Relaxed structures from a DFT study of SiHI2 adsorbed on Ni-terminated δ-Ni2Si(100) (axes b < a < c)

They can include metastable forms and reference structures, such as a clean host or a free molecule. Learned potentials proposed many of the starting structures, and made any amorphous part.

A slab (HI2Ni48Si25), relaxed in rev-vdW-DF2 with the first 32 atoms held:
76
Lattice="10.2355 0 0 -0.551 10.2207 0 0 0 22.5" pbc="T T F"
Ni 0.311 1.679 6
Ni 7.85 4.234 6
Ni 5.154 6.789 6
Ni 2.457 9.344 6
Ni 4.737 0.949 6.646
Ni 2.041 3.504 6.646
Ni 9.58 6.059 6.646
Ni 6.883 8.614 6.646
Si 9.008 0.055 6.872
Si 6.311 2.61 6.872
Si 3.615 5.165 6.872
Si 0.918 7.72 6.872
Si 2.542 1.332 7.232
Si -0.155 3.887 7.232
Si 7.384 6.443 7.232
Si 4.687 8.998 7.232
Ni 8.507 2.226 7.459
Ni 5.81 4.782 7.459
Ni 3.114 7.337 7.459
Ni 0.417 9.892 7.459
Ni 6.777 0.401 8.104
Ni 4.081 2.956 8.104
Ni 1.384 5.511 8.104
Ni 8.923 8.067 8.104
Ni 0.762 2.154 8.508
Ni 8.3 4.709 8.508
Ni 5.604 7.264 8.508
Ni 2.907 9.819 8.508
Ni 9.268 0.329 9.154
Ni 6.571 2.884 9.154
Ni 3.874 5.439 9.154
Ni 1.178 7.994 9.154
Si 4.996 1.222 9.341
Si 2.303 3.769 9.327
Si 9.836 6.33 9.309
Si 7.134 8.89 9.327
Si 8.734 2.467 9.784
Si 6.038 5.021 9.784
Si 3.346 7.578 9.78
Si 0.645 10.137 9.78
Ni 2.779 1.579 9.925
Ni 0.078 4.142 9.918
Ni 7.625 6.689 9.918
Ni 4.921 9.248 9.925
Ni 7.19 0.856 10.539
Ni 4.512 3.392 10.539
Ni 1.832 5.926 10.573
Ni 9.313 8.536 10.573
Ni 0.35 1.712 11.048
Ni 5.185 6.83 11.048
Ni 2.5 9.39 11.044
Ni 7.877 4.263 11.05
Ni 4.725 0.936 11.573
Ni 2.016 3.492 11.563
Ni 9.56 6.038 11.555
Ni 6.873 8.589 11.563
Si 0.918 7.721 11.901
Ni 8.479 2.2 12.241
Si -0.164 3.839 12.218
Ni 5.786 4.753 12.24
Si 3.557 5.086 12.176
Si 7.336 6.431 12.219
Si 8.381 10.214 12.177
Si 2.533 1.323 12.257
Si 6.248 2.543 12.3
Ni 3.11 7.309 12.257
Si 4.679 8.989 12.257
Ni 0.39 9.887 12.257
Ni 6.745 0.364 12.895
Ni 4.045 2.922 12.894
Ni 1.292 5.528 12.979
Ni 8.944 7.976 12.979
Si 9.643 6.125 14.065
H 8.804 5.237 14.92
I 1.813 5.76 15.428
I 9.157 8.5 15.43

A slab (HI2Ni48Si25), relaxed in rev-vdW-DF2 with the first 32 atoms held:
76
Lattice="10.2355 0 0 -0.551 10.2207 0 0 0 22.5" pbc="T T F"
Ni 0.311 1.679 6
Ni 7.85 4.234 6
Ni 5.154 6.789 6
Ni 2.457 9.344 6
Ni 4.737 0.949 6.646
Ni 2.041 3.504 6.646
Ni 9.58 6.059 6.646
Ni 6.883 8.614 6.646
Si 9.008 0.055 6.872
Si 6.311 2.61 6.872
Si 3.615 5.165 6.872
Si 0.918 7.72 6.872
Si 2.542 1.332 7.232
Si -0.155 3.887 7.232
Si 7.384 6.443 7.232
Si 4.687 8.998 7.232
Ni 8.507 2.226 7.459
Ni 5.81 4.782 7.459
Ni 3.114 7.337 7.459
Ni 0.417 9.892 7.459
Ni 6.777 0.401 8.104
Ni 4.081 2.956 8.104
Ni 1.384 5.511 8.104
Ni 8.923 8.067 8.104
Ni 0.762 2.154 8.508
Ni 8.3 4.709 8.508
Ni 5.604 7.264 8.508
Ni 2.907 9.819 8.508
Ni 9.268 0.329 9.154
Ni 6.571 2.884 9.154
Ni 3.874 5.439 9.154
Ni 1.178 7.994 9.154
Si 2.306 3.762 9.348
Si 9.835 6.319 9.294
Si 7.129 8.9 9.321
Si 4.991 1.226 9.362
Si 8.739 2.474 9.793
Si 6.042 5.029 9.787
Si 3.364 7.587 9.762
Si 0.655 10.146 9.755
Ni 0.088 4.13 9.931
Ni 7.624 6.708 9.886
Ni 4.92 9.254 9.938
Ni 2.775 1.578 9.965
Ni 7.18 0.868 10.534
Ni 4.521 3.393 10.536
Ni 1.88 5.933 10.548
Ni 9.316 8.568 10.589
Ni 7.899 4.299 11.044
Ni 2.473 9.339 11.03
Ni 0.337 1.648 11.072
Ni 5.145 6.831 11.075
Ni 9.556 6.055 11.527
Ni 4.699 0.911 11.598
Ni 1.987 3.477 11.59
Ni 6.881 8.592 11.554
Si 0.899 7.665 11.827
Si 8.95 0.02 12.172
Ni 8.465 2.235 12.222
Ni 5.795 4.752 12.232
Si 3.558 5.082 12.155
Si 7.363 6.431 12.189
Si 2.507 1.299 12.312
Si 6.221 2.531 12.3
Si -0.168 3.901 12.277
Si 4.683 8.979 12.27
Ni 3.105 7.324 12.432
Ni 0.416 9.828 12.385
Ni 6.763 0.363 12.882
Ni 4.024 2.925 12.888
Ni 1.355 5.532 12.935
Ni 8.92 8.035 13.022
Si 0.266 8.946 14.41
I 2.123 7.069 14.911
I 8.36 7.522 15.445
H 0.382 9.727 15.684

A slab (HI2Ni48Si25), relaxed in rev-vdW-DF2 with the first 32 atoms held:
76
Lattice="10.2355 0 0 -0.551 10.2207 0 0 0 22.5" pbc="T T F"
Ni 0.311 1.679 6
Ni 7.85 4.234 6
Ni 5.154 6.789 6
Ni 2.457 9.344 6
Ni 4.737 0.949 6.646
Ni 2.041 3.504 6.646
Ni 9.58 6.059 6.646
Ni 6.883 8.614 6.646
Si 9.008 0.055 6.872
Si 6.311 2.61 6.872
Si 3.615 5.165 6.872
Si 0.918 7.72 6.872
Si 2.542 1.332 7.232
Si -0.155 3.887 7.232
Si 7.384 6.443 7.232
Si 4.687 8.998 7.232
Ni 8.507 2.226 7.459
Ni 5.81 4.782 7.459
Ni 3.114 7.337 7.459
Ni 0.417 9.892 7.459
Ni 6.777 0.401 8.104
Ni 4.081 2.956 8.104
Ni 1.384 5.511 8.104
Ni 8.923 8.067 8.104
Ni 0.762 2.154 8.508
Ni 8.3 4.709 8.508
Ni 5.604 7.264 8.508
Ni 2.907 9.819 8.508
Ni 9.268 0.329 9.154
Ni 6.571 2.884 9.154
Ni 3.874 5.439 9.154
Ni 1.178 7.994 9.154
Si 2.306 3.762 9.348
Si 9.831 6.32 9.294
Si 7.131 8.897 9.333
Si 4.993 1.224 9.367
Si 8.739 2.473 9.793
Si 6.042 5.03 9.79
Si 3.364 7.588 9.758
Si 0.658 10.151 9.753
Ni 0.088 4.13 9.929
Ni 7.62 6.705 9.914
Ni 4.923 9.251 9.944
Ni 2.777 1.579 9.966
Ni 7.181 0.866 10.534
Ni 4.519 3.391 10.534
Ni 1.883 5.936 10.549
Ni 9.32 8.577 10.572
Ni 7.895 4.295 11.043
Ni 2.48 9.338 11.023
Ni 0.343 1.657 11.067
Ni 5.13 6.826 11.077
Ni 9.556 6.041 11.52
Ni 4.697 0.908 11.604
Ni 1.992 3.488 11.591
Ni 6.874 8.583 11.568
Si 0.892 7.667 11.817
Si 8.947 0.012 12.181
Ni 8.468 2.228 12.218
Ni 5.795 4.747 12.228
Si 3.557 5.093 12.165
Si 7.363 6.425 12.245
Si 2.509 1.312 12.314
Si 6.225 2.526 12.298
Si -0.167 3.893 12.275
Si 4.679 8.974 12.279
Ni 3.092 7.33 12.45
Ni 0.422 9.838 12.377
Ni 6.762 0.358 12.888
Ni 4.03 2.932 12.888
Ni 1.348 5.536 12.944
Ni 8.903 8.01 12.959
Si 0.176 8.915 14.369
H 9.133 7.829 14.544
I 2.093 7.048 14.92
I -0.044 10.17 16.493

A slab (HI2Ni48Si25), relaxed in rev-vdW-DF2 with the first 32 atoms held:
76
Lattice="10.2355 0 0 -0.551 10.2207 0 0 0 22.5" pbc="T T F"
Ni 0.311 1.679 6
Ni 7.85 4.234 6
Ni 5.154 6.789 6
Ni 2.457 9.344 6
Ni 4.737 0.949 6.646
Ni 2.041 3.504 6.646
Ni 9.58 6.059 6.646
Ni 6.883 8.614 6.646
Si 9.008 0.055 6.872
Si 6.311 2.61 6.872
Si 3.615 5.165 6.872
Si 0.918 7.72 6.872
Si 2.542 1.332 7.232
Si -0.155 3.887 7.232
Si 7.384 6.443 7.232
Si 4.687 8.998 7.232
Ni 8.507 2.226 7.459
Ni 5.81 4.782 7.459
Ni 3.114 7.337 7.459
Ni 0.417 9.892 7.459
Ni 6.777 0.401 8.104
Ni 4.081 2.956 8.104
Ni 1.384 5.511 8.104
Ni 8.923 8.067 8.104
Ni 0.762 2.154 8.508
Ni 8.3 4.709 8.508
Ni 5.604 7.264 8.508
Ni 2.907 9.819 8.508
Ni 9.268 0.329 9.154
Ni 6.571 2.884 9.154
Ni 3.874 5.439 9.154
Ni 1.178 7.994 9.154
Si 4.999 1.226 9.34
Si 9.847 6.337 9.315
Si 7.135 8.899 9.33
Si 2.313 3.777 9.352
Si 6.05 5.041 9.708
Si 8.732 2.471 9.788
Si 3.345 7.561 9.801
Si 0.653 10.141 9.784
Ni 2.795 1.599 9.93
Ni 0.086 4.141 9.906
Ni 7.628 6.7 9.887
Ni 4.91 9.237 9.93
Ni 7.197 0.831 10.527
Ni 4.59 3.486 10.629
Ni 1.81 5.926 10.606
Ni 9.325 8.521 10.56
Ni 0.363 1.725 11.038
Ni 7.762 4.251 11.038
Ni 5.166 6.681 11.101
Ni 2.489 9.372 11.056
Ni 9.518 5.982 11.549
Ni 4.712 0.937 11.56
Ni 2.045 3.512 11.594
Ni 6.831 8.6 11.559
Si 0.881 7.694 12.01
Si 7.295 6.454 12.137
Ni 8.466 2.186 12.2
Si 6.236 2.573 12.236
Si -0.171 3.801 12.193
Ni 0.374 9.883 12.234
Si 2.528 1.323 12.256
Si 3.603 5.074 12.314
Ni 3.093 7.286 12.26
Si 4.648 8.979 12.259
Si 8.362 10.205 12.258
Ni 5.866 4.787 12.745
Ni 6.71 0.38 12.886
Ni 8.884 8.024 12.931
Ni 4.059 2.895 12.953
Ni 1.234 5.488 13.03
Si 9.454 6.138 13.941
H 9.164 7.697 14.492
I 7.395 4.845 14.99
I 1.205 5.685 15.615

A slab (HI2Ni48Si25), relaxed in rev-vdW-DF2 with the first 32 atoms held:
76
Lattice="10.2355 0 0 -0.551 10.2207 0 0 0 22.5" pbc="T T F"
Ni 0.311 1.679 6
Ni 7.85 4.234 6
Ni 5.154 6.789 6
Ni 2.457 9.344 6
Ni 4.737 0.949 6.646
Ni 2.041 3.504 6.646
Ni 9.58 6.059 6.646
Ni 6.883 8.614 6.646
Si 9.008 0.055 6.872
Si 6.311 2.61 6.872
Si 3.615 5.165 6.872
Si 0.918 7.72 6.872
Si 2.542 1.332 7.232
Si -0.155 3.887 7.232
Si 7.384 6.443 7.232
Si 4.687 8.998 7.232
Ni 8.507 2.226 7.459
Ni 5.81 4.782 7.459
Ni 3.114 7.337 7.459
Ni 0.417 9.892 7.459
Ni 6.777 0.401 8.104
Ni 4.081 2.956 8.104
Ni 1.384 5.511 8.104
Ni 8.923 8.067 8.104
Ni 0.762 2.154 8.508
Ni 8.3 4.709 8.508
Ni 5.604 7.264 8.508
Ni 2.907 9.819 8.508
Ni 9.268 0.329 9.154
Ni 6.571 2.884 9.154
Ni 3.874 5.439 9.154
Ni 1.178 7.994 9.154
Si 4.988 1.232 9.338
Si 2.3 3.778 9.343
Si 9.848 6.325 9.338
Si 7.134 8.879 9.262
Si 8.73 2.479 9.779
Si 6.038 5.017 9.791
Si 3.336 7.577 9.791
Si 0.657 10.129 9.779
Ni 2.779 1.584 9.932
Ni 0.084 4.138 9.932
Ni 7.623 6.685 9.888
Ni 4.916 9.25 9.888
Ni 4.497 3.408 10.546
Ni 1.813 5.951 10.546
Ni 7.15 0.873 10.577
Ni 9.374 8.464 10.577
Ni 0.361 1.732 11.028
Ni 7.899 4.277 11.059
Ni 5.171 6.807 11.063
Ni 2.497 9.395 11.059
Ni 6.856 8.586 11.473
Ni 4.743 0.916 11.579
Ni 2.032 3.495 11.576
Ni 9.547 6.063 11.579
Si 8.994 0.041 11.825
Ni 5.798 4.742 12.245
Si 7.351 6.442 12.191
Ni 3.075 7.323 12.245
Si 4.689 8.965 12.191
Si 2.537 1.327 12.259
Ni 8.496 2.214 12.25
Si 6.256 2.521 12.258
Si -0.16 3.882 12.259
Si 3.56 5.108 12.285
Si 0.832 7.66 12.258
Ni 0.405 9.881 12.25
Ni 4.053 2.925 12.899
Ni 1.354 5.482 12.899
Ni 6.841 0.297 13.003
Ni 8.816 8.124 13.003
Si 8.141 9.942 14.252
H 9.503 0.577 15.16
I 6.293 0.151 15.481
I 8.699 7.569 15.481

A slab (HI2Ni48Si25), relaxed in rev-vdW-DF2 with the first 32 atoms held:
76
Lattice="10.2355 0 0 -0.551 10.2207 0 0 0 22.5" pbc="T T F"
Ni 0.311 1.679 6
Ni 7.85 4.234 6
Ni 5.154 6.789 6
Ni 2.457 9.344 6
Ni 4.737 0.949 6.646
Ni 2.041 3.504 6.646
Ni 9.58 6.059 6.646
Ni 6.883 8.614 6.646
Si 9.008 0.055 6.872
Si 6.311 2.61 6.872
Si 3.615 5.165 6.872
Si 0.918 7.72 6.872
Si 2.542 1.332 7.232
Si -0.155 3.887 7.232
Si 7.384 6.443 7.232
Si 4.687 8.998 7.232
Ni 8.507 2.226 7.459
Ni 5.81 4.782 7.459
Ni 3.114 7.337 7.459
Ni 0.417 9.892 7.459
Ni 6.777 0.401 8.104
Ni 4.081 2.956 8.104
Ni 1.384 5.511 8.104
Ni 8.923 8.067 8.104
Ni 0.762 2.154 8.508
Ni 8.3 4.709 8.508
Ni 5.604 7.264 8.508
Ni 2.907 9.819 8.508
Ni 9.268 0.329 9.154
Ni 6.571 2.884 9.154
Ni 3.874 5.439 9.154
Ni 1.178 7.994 9.154
Si 4.994 1.216 9.301
Si 2.291 3.781 9.328
Si 7.149 8.877 9.345
Si 9.834 6.335 9.356
Si 6.055 5.04 9.737
Si 8.741 2.471 9.781
Si 3.346 7.576 9.786
Si 0.648 10.134 9.785
Ni 2.791 1.591 9.913
Ni 0.078 4.136 9.935
Ni 7.621 6.694 9.948
Ni 4.923 9.247 9.925
Ni 1.777 5.976 10.53
Ni 9.348 8.513 10.542
Ni 7.227 0.801 10.555
Ni 4.52 3.475 10.599
Ni 0.349 1.715 11.044
Ni 7.832 4.287 11.048
Ni 2.487 9.381 11.041
Ni 5.195 6.732 11.072
Ni 4.693 0.936 11.548
Ni 2.047 3.479 11.567
Ni 9.552 6.022 11.589
Ni 6.849 8.589 11.585
Si 6.312 2.6 11.876
Si 3.565 5.116 12.108
Si 2.469 1.326 12.222
Ni 8.503 2.2 12.222
Ni 3.08 7.316 12.216
Si 4.681 8.939 12.225
Ni 0.394 9.849 12.239
Si 8.405 10.191 12.249
Si -0.154 3.866 12.269
Si 7.357 6.41 12.283
Si 0.842 7.635 12.292
Ni 5.801 4.737 12.536
Ni 6.747 0.399 12.945
Ni 1.374 5.463 12.885
Ni 8.881 8.018 12.899
Ni 4.073 2.824 13.033
Si 4.867 0.968 13.96
H 6.471 0.898 14.461
I 5.147 4.127 14.959
I 3.15 9.956 15.759
